Relaxed structures: P2/c ZnWO4(010) on P42/mnm SnO2(100)

2 cells of ZnWO4(010) on 3 of SnO2(100), with [001] along [010]; the film is strained by +3.2% and −3.2% in the plane and +0.4% along its normal. The learned potential PET-MAD placed the film on the substrate, for up to three pairs of terminations. DFT then relaxed up to 6 Å on each side of the interface, with the rest of the substrate held and the rest of the film rigid, and the same atoms of each slab alone.

The interface (112 O, 24 Sn, 16 W and 16 Zn atoms), relaxed in r2SCAN+rVV10:
168
Lattice="0 4.7519 0 -9.6145 0 0 0 0 56" pbc="T T F"
O -6.41 1.725 7.248
O -3.206 1.725 7.248
O -0.001 1.725 7.248
Sn -8.013 2.321 8.282
Sn -4.808 2.321 8.282
Sn -1.603 2.321 8.282
O -6.41 3.425 9.141
O -3.205 3.425 9.141
O 0 3.425 9.141
O -8.013 0.973 9.799
O -4.809 0.973 9.799
O -1.604 0.973 9.799
Sn -6.411 0.005 10.684
Sn -3.206 0.005 10.684
Sn -0.001 0.005 10.684
O -8.013 3.822 11.591
O -4.809 3.822 11.591
O -1.604 3.822 11.591
O -6.41 1.451 12.143
O -3.205 1.451 12.143
O 0 1.451 12.143
Sn -8.012 2.376 13.056
Sn -4.807 2.376 13.056
Sn -1.602 2.376 13.056
O -6.41 3.3 13.979
O -3.205 3.3 13.979
O 0 3.3 13.979
O -8.012 0.923 14.508
O -4.807 0.923 14.508
O -1.602 0.923 14.508
Sn -6.41 0 15.432
Sn -3.205 0 15.432
Sn 0 0 15.432
O -8.012 3.828 16.355
O -4.807 3.828 16.355
O -1.602 3.828 16.355
O -6.41 1.452 16.884
O -3.205 1.452 16.884
O 0 1.452 16.884
Sn -8.012 2.376 17.808
Sn -4.807 2.376 17.808
Sn -1.602 2.376 17.808
O -6.41 3.3 18.731
O -3.205 3.3 18.731
O 0 3.3 18.731
O -8.012 0.923 19.26
O -4.807 0.923 19.26
O -1.602 0.923 19.26
Sn -6.41 0 20.184
Sn -3.205 0 20.184
Sn 0 0 20.184
O -8.016 3.806 21.054
O -4.792 3.805 21.078
O -1.612 3.813 21.085
O -6.401 1.408 21.672
O -3.2 1.437 21.676
O -0.009 1.42 21.673
Sn -8.016 2.399 22.524
Sn -4.788 2.378 22.569
Sn -1.613 2.398 22.581
O -6.391 3.396 23.298
O -0.01 3.402 23.361
O -3.205 3.368 23.503
O -4.804 1.018 24.138
O -7.996 1.111 24.103
O -1.608 1.071 24.148
Sn -6.424 4.687 24.835
Sn -9.562 0.002 24.881
Sn -3.213 4.726 25.065
O -7.979 3.754 25.623
O -4.918 3.751 25.803
O -1.492 4.041 25.938
O -3.683 0.896 26.902
O -6.521 1.851 27.121
O -9.001 0.646 27.211
O -1.438 2.081 27.55
Zn -5.388 3.46 27.668
Zn -0.519 3.788 27.751
W -7.741 1.303 28.286
W -2.798 1.395 28.378
O -8.693 2.854 28.777
O -3.906 2.876 28.804
O -6.681 4.521 28.751
O -1.863 4.593 28.927
O -6.65 2.192 29.948
O -8.73 0.452 29.973
O -3.954 0.494 29.959
O -1.891 2.246 30.129
W -7.678 3.698 30.456
W -2.911 3.759 30.54
Zn -0.464 1.34 31.232
Zn -5.296 1.354 31.194
O -8.911 2.973 31.539
O -6.482 4.474 31.536
O -4.171 3.012 31.58
O -1.703 4.505 31.628
O -8.93 0.616 32.959
O -4.123 0.616 32.959
O -6.503 2.106 32.959
O -1.695 2.106 32.959
Zn -5.313 3.737 33.318
Zn -0.506 3.737 33.318
W -7.718 1.361 34.05
W -2.91 1.361 34.05
O -8.75 2.872 34.535
O -3.942 2.872 34.535
O -6.684 4.604 34.532
O -1.877 4.604 34.532
O -8.75 0.495 35.711
O -3.943 0.495 35.711
O -6.686 2.228 35.715
O -1.878 2.228 35.715
W -7.719 3.737 36.197
W -2.912 3.737 36.197
Zn -5.313 1.361 36.928
Zn -0.506 1.361 36.928
O -8.933 2.992 37.289
O -4.126 2.992 37.289
O -6.501 4.483 37.285
O -1.694 4.483 37.285
O -8.93 0.616 38.67
O -4.123 0.616 38.67
O -6.503 2.106 38.671
O -1.695 2.106 38.671
Zn -5.313 3.737 39.03
Zn -0.506 3.737 39.03
W -7.718 1.361 39.762
W -2.91 1.361 39.762
O -8.75 2.872 40.247
O -3.942 2.872 40.247
O -6.684 4.604 40.244
O -1.877 4.604 40.244
O -8.75 0.495 41.423
O -3.943 0.495 41.423
O -6.686 2.228 41.426
O -1.878 2.228 41.426
W -7.719 3.737 41.909
W -2.912 3.737 41.909
Zn -5.313 1.361 42.64
Zn -0.506 1.361 42.64
O -8.933 2.992 43.001
O -4.126 2.992 43.001
O -6.501 4.483 42.997
O -1.694 4.483 42.997
O -8.941 0.618 44.369
O -4.133 0.618 44.369
O -6.49 2.105 44.369
O -1.683 2.105 44.369
Zn -5.311 3.737 44.758
Zn -0.504 3.737 44.758
W -7.715 1.361 45.44
W -2.908 1.361 45.44
O -6.681 4.626 45.949
O -1.874 4.626 45.949
O -8.748 2.851 45.954
O -3.941 2.851 45.954
O -8.766 0.456 47.111
O -3.959 0.456 47.111
O -6.671 2.267 47.114
O -1.864 2.267 47.114
W -7.723 3.734 47.672
W -2.916 3.734 47.672
Zn -5.317 1.356 48.135
Zn -0.51 1.356 48.135
O -8.878 2.856 48.705
O -4.071 2.856 48.705
O -6.566 4.615 48.703
O -1.759 4.615 48.703

The strained slab of P2/c ZnWO4(010) alone (64 O, 16 W and 16 Zn atoms), relaxed in r2SCAN+rVV10:
96
Lattice="0 4.7519 0 -9.6145 0 0 0 0 34.56" pbc="T T F"
O -8.845 0.542 6.549
O -4.037 0.542 6.549
O -6.535 2.282 6.548
O -1.727 2.282 6.548
Zn -5.286 3.788 7.117
Zn -0.479 3.788 7.117
W -7.689 1.412 7.589
W -2.882 1.412 7.589
O -8.737 2.885 8.144
O -3.93 2.885 8.144
O -6.642 4.691 8.144
O -1.835 4.691 8.144
O -8.722 0.528 9.3
O -3.915 0.528 9.3
O -6.658 2.296 9.299
O -1.851 2.296 9.3
W -7.691 3.788 9.81
W -2.884 3.788 9.81
Zn -5.287 1.412 10.501
Zn -0.48 1.412 10.501
O -8.912 3.043 10.886
O -4.105 3.042 10.886
O -6.469 4.532 10.886
O -1.662 4.532 10.886
O -8.905 0.666 12.259
O -4.098 0.666 12.259
O -6.478 2.157 12.26
O -1.67 2.157 12.26
Zn -5.288 3.788 12.619
Zn -0.481 3.788 12.619
W -7.693 1.412 13.351
W -2.886 1.412 13.351
O -8.725 2.923 13.836
O -3.918 2.923 13.836
O -6.659 4.655 13.833
O -1.852 4.655 13.833
O -8.725 0.546 15.012
O -3.918 0.546 15.012
O -6.661 2.278 15.015
O -1.854 2.278 15.015
W -7.694 3.788 15.498
W -2.887 3.788 15.498
Zn -5.288 1.412 16.229
Zn -0.481 1.412 16.229
O -8.908 3.043 16.589
O -4.101 3.043 16.589
O -6.476 4.534 16.586
O -1.669 4.534 16.586
O -8.905 0.666 17.971
O -4.098 0.666 17.971
O -6.478 2.157 17.971
O -1.67 2.157 17.971
Zn -5.288 3.788 18.331
Zn -0.481 3.788 18.331
W -7.693 1.412 19.063
W -2.886 1.412 19.063
O -8.725 2.923 19.548
O -3.918 2.923 19.548
O -6.659 4.655 19.545
O -1.852 4.655 19.545
O -8.725 0.546 20.724
O -3.918 0.546 20.724
O -6.661 2.278 20.727
O -1.854 2.278 20.727
W -7.694 3.788 21.21
W -2.887 3.788 21.21
Zn -5.288 1.412 21.941
Zn -0.481 1.412 21.941
O -8.908 3.043 22.301
O -4.101 3.043 22.301
O -6.476 4.534 22.298
O -1.669 4.534 22.298
O -8.916 0.668 23.669
O -4.109 0.668 23.669
O -6.465 2.156 23.669
O -1.658 2.156 23.669
Zn -5.287 3.788 24.058
Zn -0.479 3.788 24.058
W -7.69 1.411 24.741
W -2.883 1.411 24.741
O -6.657 4.677 25.25
O -1.849 4.677 25.25
O -8.723 2.902 25.255
O -3.916 2.902 25.255
O -8.741 0.507 26.412
O -3.934 0.507 26.412
O -6.646 2.318 26.414
O -1.839 2.318 26.414
W -7.699 3.785 26.973
W -2.892 3.785 26.973
Zn -5.292 1.406 27.436
Zn -0.485 1.406 27.436
O -8.854 2.906 28.006
O -4.046 2.906 28.006
O -6.542 4.666 28.003
O -1.734 4.666 28.003
